Relaxed structures: Fm-3m Co2FeAl(100) on Fm-3m NaBr(100)

1 cell of Co2FeAl(100) on 1 of NaBr(100), with [01-1] along [011]; the film is strained by +4.4% and +4.4% in the plane and −4.8% along its normal. The learned potential PET-MAD placed the film on the substrate, for up to three pairs of terminations. DFT then relaxed up to 6 Å on each side of the interface, with the rest of the substrate held and the rest of the film rigid, and the same atoms of each slab alone.

The interface (5 Al, 7 Br, 10 Co, 5 Fe and 7 Na atoms), relaxed in r2SCAN+rVV10:
34
Lattice="4.165 0 0 0 4.165 0 0 0 46.08" pbc="T T F"
Br 2.084 2.077 6.668
Na 0.003 4.162 6.798
Na 2.091 2.085 9.659
Br 0 4.162 9.696
Na 0 0 12.629
Br 2.083 2.083 12.629
Br 0 0 15.574
Na 2.083 2.083 15.574
Na 0 0 18.519
Br 2.083 2.083 18.519
Br 0.013 4.151 21.439
Na 2.097 2.068 21.453
Na 0.007 4.139 24.317
Br 2.094 2.055 24.421
Fe 2.111 2.031 27.396
Al 0.028 4.114 27.456
Co 0.028 2.031 28.653
Co 2.111 4.113 28.653
Al 2.111 2.03 30.099
Fe 0.029 4.113 30.144
Co 0.029 2.03 31.439
Co 2.111 4.113 31.44
Fe 2.111 2.03 32.845
Al 0.029 4.112 32.845
Co 0.029 2.03 34.188
Co 2.111 4.112 34.188
Al 2.111 2.03 35.531
Fe 0.029 4.112 35.531
Co 0.029 2.03 36.874
Co 2.111 4.112 36.874
Fe 2.111 2.03 38.217
Al 0.029 4.112 38.217
Co 0.029 2.03 39.56
Co 2.111 4.112 39.56

The strained slab of Fm-3m Co2FeAl(100) alone (5 Al, 10 Co and 5 Fe atoms), relaxed in r2SCAN+rVV10:
20
Lattice="4.165 0 0 0 4.165 0 0 0 25.6" pbc="T T F"
Fe 2.114 2.025 6.747
Al 0.03 4.107 6.672
Co 0.031 2.025 7.938
Co 2.113 4.108 7.939
Al 2.114 2.025 9.398
Fe 0.031 4.107 9.415
Co 0.031 2.025 10.729
Co 2.114 4.107 10.73
Fe 2.114 2.025 12.128
Al 0.031 4.107 12.128
Co 0.031 2.025 13.472
Co 2.114 4.107 13.472
Al 2.114 2.025 14.815
Fe 0.031 4.107 14.815
Co 0.031 2.025 16.158
Co 2.114 4.107 16.158
Fe 2.114 2.025 17.501
Al 0.031 4.107 17.501
Co 0.031 2.025 18.844
Co 2.114 4.107 18.844

The interface (5 Al, 7 Br, 10 Co, 5 Fe and 7 Na atoms), relaxed in r2SCAN+rVV10:
34
Lattice="4.165 0 0 0 4.165 0 0 0 46.08" pbc="T T F"
Br 2.084 2.077 6.901
Na 0.003 4.162 7.03
Na 2.091 2.085 9.892
Br 0 4.162 9.929
Na 0 0 12.862
Br 2.083 2.083 12.862
Br 0 0 15.807
Na 2.083 2.083 15.807
Na 0 0 18.752
Br 2.083 2.083 18.752
Na 2.048 2.067 21.694
Br 4.132 4.145 21.719
Br 2.015 2.033 24.682
Na 4.097 4.101 24.689
Co 1.521 3.129 27.239
Co 3.015 1.051 27.329
Fe 1.139 1.03 28.654
Al 3.436 3.135 28.655
Co 3.285 1.047 30.014
Co 1.263 3.119 29.995
Al 1.211 1.038 31.373
Fe 3.313 3.125 31.379
Co 3.307 1.041 32.747
Co 1.225 3.123 32.747
Fe 1.225 1.041 34.09
Al 3.307 3.123 34.09
Co 3.307 1.041 35.433
Co 1.225 3.123 35.433
Al 1.225 1.041 36.776
Fe 3.307 3.123 36.776
Co 3.307 1.041 38.119
Co 1.225 3.123 38.119
Fe 1.225 1.041 39.462
Al 3.307 3.123 39.462

The strained slab of Fm-3m Co2FeAl(100) alone (5 Al, 10 Co and 5 Fe atoms), relaxed in r2SCAN+rVV10:
20
Lattice="4.165 0 0 0 4.165 0 0 0 25.6" pbc="T T F"
Co 3.193 1.086 6.575
Co 1.11 3.16 6.669
Fe 1.109 1.079 8.014
Al 3.192 3.164 8.036
Co 3.192 1.081 9.388
Co 1.11 3.163 9.4
Al 1.11 1.08 10.754
Fe 3.192 3.163 10.76
Co 3.192 1.081 12.128
Co 1.11 3.163 12.128
Fe 1.11 1.081 13.472
Al 3.192 3.163 13.472
Co 3.192 1.081 14.815
Co 1.11 3.163 14.815
Al 1.11 1.081 16.158
Fe 3.192 3.163 16.158
Co 3.192 1.081 17.501
Co 1.11 3.163 17.501
Fe 1.11 1.081 18.844
Al 3.192 3.163 18.844
